Relaxed structures: amorphous Al70Y23Sc7 oxynitride with 45% N

A learned potential made each cell by melting and quenching, and DFT then relaxed it at 0 K.

A cell of the glass, with its volume free (Al31N24O30Sc3Y10), relaxed in r2SCAN+rVV10:
98
Lattice="10.6536 0 0 0 10.6536 0 0 0 10.6536" pbc="T T T"
Al 3.292 2.452 0.115
O 4.117 5.7 0.149
Al 5.932 5.94 0.089
Al 1.443 7.884 0.214
O 10.643 4.266 0.403
N 10.609 9.002 0.371
Al 3.042 10.27 0.412
O 9.041 6.555 0.563
N 7.815 9.609 0.752
N 10.128 1.338 0.92
Sc 1.998 5.022 0.931
Al 8.322 0.782 1.019
Al 3.828 7.313 0.951
N 4.744 0.069 1.114
Al 9.04 8.303 1.227
O 6.776 5.326 1.525
N 2.151 6.982 1.64
Al 0.221 10.456 1.564
Sc 6.018 9.083 1.733
N 2.978 2.71 1.883
O 1.986 10.344 1.939
Al 8.349 5.894 2.1
Y 10.651 3.075 2.29
O 4.874 7.424 2.387
O 7.629 1.427 2.503
Y 6.556 3.311 2.565
Sc 3.781 0.919 2.754
O 8.827 4.368 2.901
N 8.597 7.52 2.926
N 1.556 4.745 3.138
Al 3.196 3.778 3.335
N 10.245 10.056 3.289
Al 1.948 6.66 3.4
O 4.846 4.529 3.476
O 6.633 9.408 3.574
O 5.204 1.883 3.721
Al 4.773 6.306 3.79
Al 1.464 9.792 3.903
Al 9.939 8.262 4.062
O 10.005 2.342 4.286
N 1.08 7.996 4.301
O 3.154 10.372 4.265
Al 7.304 8.011 4.423
Y 6.877 0.642 4.545
Al 8.921 3.716 4.602
Al 10.033 0.62 4.689
O 7.275 3.156 4.739
N 3.244 6.357 4.738
O 6.145 6.696 4.827
O 3.049 3.068 5.004
Y 1.566 4.734 5.493
N 0.939 0.116 5.568
N 8.857 7.89 5.594
Y 5.31 3.323 5.715
N 9.713 4.799 5.795
Y 2.878 1.016 6.046
N 8.807 0.185 6.076
Y 2.704 8.065 6.135
O 5.387 1.104 6.313
N 6.373 8.924 6.299
Al 8.818 6.28 6.454
Al 5.851 7.143 6.665
Al 8.129 9.173 6.751
O 1.532 6.392 7.024
Al 10.598 10.399 7.01
O 7.158 5.894 7.073
O 3.534 9.921 7.098
Al 5.282 10.158 7.156
O 1.161 3.643 7.52
Al 10.207 4.257 7.478
O 6.794 3.125 7.644
O 4.273 3.936 7.621
N 4.361 7.196 7.753
O 0.383 8.798 7.896
Y 8.181 1.28 8.184
Al 0.387 7.052 8.168
Al 7.737 4.619 8.263
N 9.528 5.867 8.286
O 9.133 3.341 8.541
N 10.341 0.638 8.565
Y 2.979 5.444 8.56
N 8.43 9.225 8.559
Al 5.482 3.466 8.778
N 5.635 10.084 8.986
Al 4.568 8.408 9.175
Al 10.054 9.622 9.331
O 6.482 4.766 9.531
Y 0.548 2.305 9.666
Al 7.089 9.039 9.741
N 1.09 6.462 9.768
O 4.895 2.36 9.999
O 2.433 3.744 9.981
Al 10.11 5.685 10.127
O 2.422 1.021 10.183
Al 5.659 0.745 10.291
O 7.328 1.406 10.297
N 5.889 7.749 10.441
N 3.121 8.596 10.363

A cell of the glass, with its volume free (Al31N25O30Sc3Y11), relaxed in r2SCAN+rVV10:
100
Lattice="10.7432 0 0 0 10.7432 0 0 0 10.7432" pbc="T T T"
O 4.278 7.303 0.029
N 3.182 0.205 0.085
Y 3.172 5.178 0.156
N 0.378 0.879 0.329
O 7.046 7.207 0.322
Al 8.361 3.363 0.602
N 10.185 3.774 0.581
Y 2.632 8.458 0.941
O 8.911 10.288 1.113
Al 5.578 6.788 1.226
O 2.89 3.168 1.29
Y 6.888 0.797 1.393
O 4.828 5.214 1.576
N 1.683 6.347 1.595
O 9.562 6.878 1.7
Al 3.731 0.368 1.828
O 4.894 1.64 1.915
Al 10.504 10.657 1.858
Y 7.921 8.43 2.144
N 7.698 2.757 2.249
Al 0.341 7.457 2.333
Y 0.745 2.906 2.374
N 0.773 9.219 2.501
N 3.712 9.544 2.71
O 2.464 1.16 2.92
N 5.965 7.363 2.935
O 6.609 10.043 2.886
Al 3.561 2.697 2.957
N 10.261 1.057 3.315
Al 8.957 2.311 3.513
Al 1.902 5.81 3.455
Al 5.289 9.026 3.525
Al 2.153 10.12 3.509
Al 6.522 3.002 3.632
O 9.927 3.755 3.781
Y 4.886 5.474 3.824
Y 8.962 5.69 3.815
N 2.127 4.027 3.862
O 0.361 6.614 3.946
N 4.818 3.071 4.205
O 6.998 4.648 4.199
O 3.062 6.886 4.247
O 8.656 8.024 4.264
O 7.728 2.028 4.825
Al 0.145 0.7 4.999
Y 10.689 8.44 5.135
N 1.469 10.168 5.168
N 5.159 8.949 5.386
Al 1.496 3.696 5.66
Al 3.771 7.692 5.685
O 0.505 2.181 5.947
Y 7.009 7.454 5.898
Al 4.473 2.691 5.979
O 4.859 6.245 5.963
Sc 7.684 3.959 6.117
N 8.643 5.767 6.087
N 9.705 0.036 6.42
Al 8.155 1.103 6.362
N 3.939 0.864 6.484
Al 2.516 10.251 6.704
Al 5.216 10.3 6.659
N 2.938 3.458 6.804
O 0.729 4.926 6.84
N 5.839 3.64 6.987
O 6.789 0.366 7.203
N 2.799 8.3 7.157
O 8.344 2.546 7.32
Al 10.018 6.033 7.269
N 10.543 7.888 7.293
Al 4.995 5.173 7.394
Al 0.113 1.254 7.473
O 7.721 8.623 7.536
Al 9.377 9.27 7.656
Al 3.047 1.91 7.897
N 1.709 0.513 8.107
Al 2.112 4.629 8.129
O 6.02 6.498 8.162
Al 1.352 7.834 8.334
N 5.099 9.515 8.4
O 3.74 5.419 8.608
Sc 4.333 7.68 8.698
Al 6.972 9.866 8.666
Y 6.641 2.479 8.827
O 10.135 1.801 8.926
O 9.326 5.904 8.929
O 1.43 6.12 9.081
O 8.795 10.119 9.104
N 4.433 1.931 9.204
N 1.951 3.293 9.535
Sc 7.438 6.077 9.482
Al 4.648 0.122 9.612
N 1.386 8.78 9.894
Al 1.544 10.593 9.893
Al 0.328 2.636 10.144
O 6.352 0.025 10.153
Al 9.388 0.585 10.243
O 7.248 4.242 10.22
O 8.141 1.813 10.509
Al 3.176 2.195 10.524
Y 10.62 5.875 10.669

A cell of the glass, with its volume free (Al32N25O30Sc3Y10), relaxed in r2SCAN+rVV10:
100
Lattice="10.6004 0 0 0 10.6004 0 0 0 10.6004" pbc="T T T"
O 7.755 1.35 0.048
N 0.346 10.414 0.047
O 8.21 3.983 0.39
Al 1.773 0.989 0.553
Al 10.491 6.643 0.613
O 5.365 9.9 0.628
N 5.354 2.535 1.037
Al 9.719 9.502 1.097
Y 7.207 5.863 1.282
N 1.766 7.036 1.29
Al 4.827 0.774 1.533
Sc 3.631 8.768 1.511
Al 2.976 5.46 1.615
N 3.045 0.171 1.749
O 1.174 1.973 1.948
Y 10.549 3.789 1.858
N 4.773 5.565 1.96
O 9.488 6.013 1.956
Y 7.664 1.844 2.135
O 8.65 10.41 2.335
Al 5.207 3.828 2.391
O 10.35 8.695 2.617
O 1.943 4.544 2.662
Al 1.134 7.633 2.822
O 7.149 7.345 2.994
O 5.86 0.82 3.074
O 6.808 4.234 3.118
O 4.778 8.546 3.101
Al 2.02 0.914 3.186
N 9.243 2.886 3.489
O 4.148 3.343 3.689
Al 9.806 10.093 3.743
Y 9.021 7.127 3.928
O 2.179 8.468 3.855
Y 6.739 9.49 3.865
Y 5.339 6.445 3.994
O 0.598 6.508 4.069
N 0.548 0.554 4.27
Al 2.722 4.276 4.265
O 3.2 0.9 4.543
Al 7.947 3.813 4.484
Al 10.452 2.226 4.739
Sc 4.975 1.926 4.927
N 3.235 6.01 4.943
Y 3.846 9.438 4.885
N 8.774 9.232 4.973
N 1.136 3.63 5.146
Al 0.138 5.169 5.254
N 8.916 5.261 5.264
Al 1.883 7.243 5.279
O 5.621 8.098 5.49
N 6.926 2.689 5.584
O 5.515 0.079 5.716
O 2.391 8.614 6.348
O 9.802 1.775 6.354
O 0.734 6.381 6.434
N 3.823 3.693 6.45
O 6.499 5.675 6.456
Y 1.044 10.565 6.533
Al 3.789 5.495 6.58
Al 8.12 1.986 6.788
Al 2.038 3.342 6.756
Al 8.243 5.973 6.843
Al 8.659 9.336 6.843
Al 6 7.447 7.099
O 1.99 1.723 7.32
Al 5.881 0.079 7.442
O 7.661 0.268 7.392
Y 5.883 3.72 7.439
N 7.845 7.769 7.409
N 4.451 6.571 7.838
N 10.119 9.757 7.893
O 1.383 4.432 8.049
O 4.952 1.415 8.114
Al 0.474 6.032 8.143
Sc 3.224 8.375 8.242
O 5.456 9.134 8.237
N 7.982 2.916 8.432
N 9.224 5.696 8.44
Al 3.207 1.26 8.53
O 2.649 10.205 8.571
N 1.356 7.442 8.975
Y 9.39 1.022 9.196
Al 8.313 7.276 9.174
Al 9.216 4.076 9.409
Al 0.295 8.973 9.355
N 5.623 4.268 9.606
Al 5.035 6.068 9.585
Al 1.53 3.774 9.73
O 10.527 2.827 9.813
N 2.719 2.249 10.009
N 6.656 7.099 10.035
Al 5.592 8.641 10.017
Al 6.929 2.927 10.104
Al 2.457 6.722 10.207
N 3.995 7.713 10.25
Al 4.161 3.434 10.411
N 2.956 4.927 10.417
O 0.248 5.088 10.45
N 9.511 8.058 10.457

A cell of the glass, with its volume free (Al31N24O30Sc3Y10), relaxed in r2SCAN+rVV10:
98
Lattice="10.5628 0 0 0 10.5628 0 0 0 10.5628" pbc="T T T"
Al 4.393 0.313 0.122
N 6.175 1.454 0.101
O 3.93 5.801 0.106
O 2.794 10.013 0.319
Al 8.064 1.098 0.404
Al 10.193 3.191 0.357
N 9.253 7.191 0.432
O 5.293 9.383 0.512
O 3.648 1.963 0.619
N 8.12 9.861 0.638
Al 5.61 5.362 0.653
O 0.461 9.382 0.737
Al 9.798 5.615 1.157
Al 9.435 8.824 1.237
Al 2.029 2.247 1.424
Al 5.292 2.418 1.436
O 6.476 6.694 1.425
Al 1.833 9.579 1.85
O 5.238 4.15 1.896
O 2.906 7.885 1.864
N 9.555 3.912 2.039
Y 2.727 5.501 2.027
O 8.068 1.475 2.185
Y 6.494 10.248 2.208
O 0.574 5.917 2.349
O 1.774 0.779 2.353
O 1.954 3.42 2.79
N 5.145 1.355 2.92
Al 7.111 7.38 2.951
O 8.619 8.529 3.023
Al 8.534 2.806 3.211
O 1.034 8.745 3.295
Al 0.334 4.072 3.471
N 5.713 8.444 3.515
Sc 3.673 8.074 3.692
Y 3.128 1.597 4.035
N 3.545 6.011 4.025
Y 5.723 4.996 4.143
O 7.618 6.224 4.168
Y 10.502 7.158 4.191
O 9.984 2.693 4.338
O 3.039 9.925 4.289
N 7.127 3.073 4.416
O 10.131 10.52 4.412
Al 6.114 1.543 4.497
Al 8.656 9.62 4.519
Al 1.284 9.872 4.698
N 0.638 5.172 5.023
N 7.13 10.537 5.066
Al 5.895 9.11 5.185
Al 2.541 5.307 5.436
Al 10.33 1.38 5.477
O 2.939 3.521 5.477
N 1.587 1.12 5.732
O 4.745 1.633 5.666
O 9.079 8.372 5.776
Al 7.16 3.53 6.216
N 1.168 8.741 6.22
O 6.365 7.755 6.269
N 5.548 4.512 6.352
O 4.602 9.37 6.395
Sc 7.965 6.656 6.458
Al 4.408 3.096 6.586
Al 10.273 4.786 6.633
Al 1.886 2.675 6.713
N 8.462 4.673 6.766
Al 7.641 0.539 6.971
N 9.501 0.577 6.985
Al 10.112 9.323 7.021
Y 2.81 10.294 7.141
N 2.776 5.945 7.172
Al 1.609 7.332 7.434
N 0.337 3.243 7.517
N 6.921 2.202 7.553
Al 5.722 8.74 7.603
N 0.194 6.198 7.915
N 3.202 3.097 8.042
Y 4.704 5.52 8.18
N 6.791 10.041 8.25
Al 10.316 1.579 8.423
O 8.056 7.037 8.429
O 10.197 8.84 8.739
N 1.364 0.713 8.794
Al 6.015 1.109 8.804
Sc 1.381 4.569 8.8
O 5.218 7.614 8.83
O 2.228 8.455 8.783
O 4.203 0.671 8.922
Y 8.076 3.926 8.897
Al 9.689 7.085 9.14
Al 2.672 1.958 9.405
Al 1.102 9.664 9.646
O 6.298 4.787 9.742
N 9.194 2.061 9.879
O 9.951 4.784 10.093
Y 7.151 8.284 10.06
Y 3.712 8.018 10.392
N 1.438 3.095 10.499

A cell of the glass, with its volume free (Al31N25O30Sc4Y10), relaxed in r2SCAN+rVV10:
100
Lattice="10.6774 0 0 0 10.6774 0 0 0 10.6774" pbc="T T T"
O 4.162 1.994 0.057
Al 2.464 5.894 0.142
Y 6.944 8.093 0.126
N 10.34 0.683 0.157
Al 9.099 1.997 0.227
Al 0.857 7.858 0.332
N 4.029 4.987 0.53
O 9.836 3.52 0.725
N 5.296 9.624 0.79
Y 8.505 5.224 0.939
O 8.641 9.124 0.961
Al 1.109 10.654 1
N 7.553 1.553 1.09
Al 0.746 4.165 1.062
N 0.728 6.101 1.066
O 6.596 4.33 1.882
O 7.666 7.005 1.944
N 0.916 8.845 1.856
Sc 3.342 2.053 1.975
Al 4.937 4.9 2.104
N 1.86 0.692 2.531
N 1.577 3.392 2.487
Al 1.038 7.064 2.628
O 5.035 1.109 2.736
Al 6.965 1.072 2.738
O 5.083 6.618 2.721
Al 5.155 9.902 2.652
Y 8.884 8.741 3.013
O 4.069 3.802 3.231
O 8.905 4.687 3.201
Al 1.982 9.626 3.194
Al 7.378 3.849 3.388
Al 6.718 6.563 3.402
N 6.939 10.038 3.557
Al 1.156 1.981 3.729
Al 2.395 4.569 3.652
N 2.354 6.414 3.671
O 10.363 7.107 3.685
N 3.774 9.163 3.658
Al 3.905 7.324 3.909
N 7.175 2.241 4.146
O 6.435 5.003 4.309
Al 9.223 5.972 4.342
N 7.913 7.257 4.531
Sc 5 2.23 4.645
N 1.114 9.381 4.788
O 2.735 1.776 4.896
N 10.4 2.021 4.928
O 1.579 4.245 5.196
Al 8.55 2.038 5.361
O 4.608 6.691 5.43
Al 6.726 10.368 5.425
O 5.161 0.486 5.681
Y 1.033 7.185 5.697
Y 3.097 10.293 5.734
Al 5.575 5.228 5.828
O 10.058 5.507 5.785
Al 10.49 3.758 5.912
Y 10.37 10.469 5.979
N 4.663 3.623 6.154
Al 7.792 7.343 6.307
N 8.138 0.512 6.428
Sc 2.618 3.089 6.453
O 8.723 3.385 6.477
O 6.711 8.907 6.608
O 2.894 8.332 6.787
N 9.452 8.354 6.884
N 6.69 6.03 7.074
O 1.187 0.2 7.431
Y 4.971 7.749 7.402
O 0.714 3.628 7.509
Al 4.98 2.943 7.843
Al 8.058 9.366 7.804
O 0.841 6.681 8.008
Al 7.945 1.38 8.137
Y 7.801 4.419 8.247
N 3.267 2.207 8.323
Al 9.738 7.311 8.48
N 6.477 2.337 8.615
Y 1.781 8.995 8.551
Al 0.586 5.001 8.66
O 4.586 4.484 8.759
O 4.21 9.825 8.787
O 8.047 7.882 8.919
Y 0.804 1.732 9.021
O 9.196 2.339 9.056
O 9.595 5.545 9.116
N 7.889 10.518 9.224
Al 3.556 0.746 9.428
O 5.094 7.365 9.62
O 10.476 8.545 9.728
Al 3.467 3.546 9.87
Al 5.25 5.606 9.933
N 1.687 4.24 10.025
O 6.967 5.504 10.145
N 2.133 10.67 10.176
N 2.557 7.67 10.303
Al 9.308 9.971 10.312
Sc 6.287 0.909 10.421
Al 4.072 8.784 10.358

A cell of the glass, with its volume free (Al31N24O30Sc3Y10), relaxed in r2SCAN+rVV10:
98
Lattice="10.6999 0 0 0 10.6999 0 0 0 10.6999" pbc="T T T"
Al 5.775 8.145 0.003
Al 8.62 8.793 0.018
O 8.027 10.467 0.121
O 1.652 5.952 0.289
O 5.111 9.816 0.257
N 8.936 2.443 0.46
O 8.428 5.597 0.536
Al 2.966 7.187 0.467
N 5.544 4.562 0.886
N 2.198 8.771 0.949
Sc 0.498 2.437 1
Al 3.484 10.098 1.083
O 10.592 0.351 1.348
Al 8.83 0.804 1.319
Y 10.465 6.516 1.264
Al 6.804 5.706 1.401
O 6.354 1.656 1.528
Al 8.896 3.991 1.493
N 2.581 2.629 1.678
N 6.235 7.458 1.687
O 9.176 8.422 1.691
N 10.679 4.253 1.854
O 3.626 6.425 1.895
Al 6.056 3.343 2.086
Y 2.225 4.75 2.25
N 7.516 4.423 2.717
Y 0.378 9.333 2.709
N 3.886 0.078 2.799
Al 4.841 7.124 2.907
O 8.255 0.448 2.956
O 0.906 7.111 2.993
Al 3.385 1.853 3.119
O 5.005 2.818 3.435
Y 7.755 8.232 3.35
Y 6.038 0.659 3.497
O 3.6 8.023 3.994
O 5.84 6.408 4.216
O 6.133 9.326 4.229
Al 3.205 9.807 4.232
O 2.807 5.34 4.29
Al 2.101 6.974 4.255
O 1.487 10.082 4.31
Al 7.332 5.289 4.378
Al 8.846 0.211 4.593
O 8.613 6.577 4.587
N 9.549 9.241 4.568
N 2.979 2.047 4.898
O 10.025 1.297 5.356
Y 4.304 3.989 5.36
O 7.386 0.902 5.468
Al 9.812 7.608 5.5
Sc 1.215 2.747 5.736
N 6.878 4.223 5.79
N 1.141 7.346 5.813
Y 5.244 8.137 5.864
O 10.294 4.127 6.018
N 3.447 9.781 6.13
Y 0.404 10.155 6.247
Y 8.537 2.791 6.259
Al 3.277 0.941 6.423
O 2.441 4.13 6.62
Al 1.943 5.808 6.775
O 4.978 1.535 6.931
Al 2.522 8.331 6.905
Al 6.56 0.546 7.02
N 3.539 6.826 7.065
N 1.609 1.272 7.181
O 6.496 6.958 7.177
N 9.368 8.187 7.199
Al 6.949 5.245 7.342
O 6.529 9.547 7.257
Al 10.078 4.697 7.694
Al 7.606 8.238 7.813
O 1.338 8.815 8.149
Al 5.605 2.655 8.244
O 9.881 2.939 8.223
N 8.513 5.337 8.249
N 5.544 4.546 8.312
N 0.772 5.754 8.252
Al 10.696 7.523 8.3
N 7.252 1.672 8.375
Al 4.4 6.124 8.498
Al 0.703 1.967 8.569
O 10.266 0.705 9.193
Al 8.872 1.9 9.37
O 3.401 4.995 9.49
Al 1.68 4.819 9.586
Al 8.504 6.444 9.648
N 7.323 7.922 9.689
N 4.701 2.295 9.827
N 1.468 2.996 9.867
O 4.374 7.306 9.939
Al 4.861 4.138 10.047
N 10.022 7.755 10.002
Y 0.951 9.843 10.104
Sc 6.132 0.821 10.479
O 2.649 0.446 10.573
Al 3.013 2.154 10.589
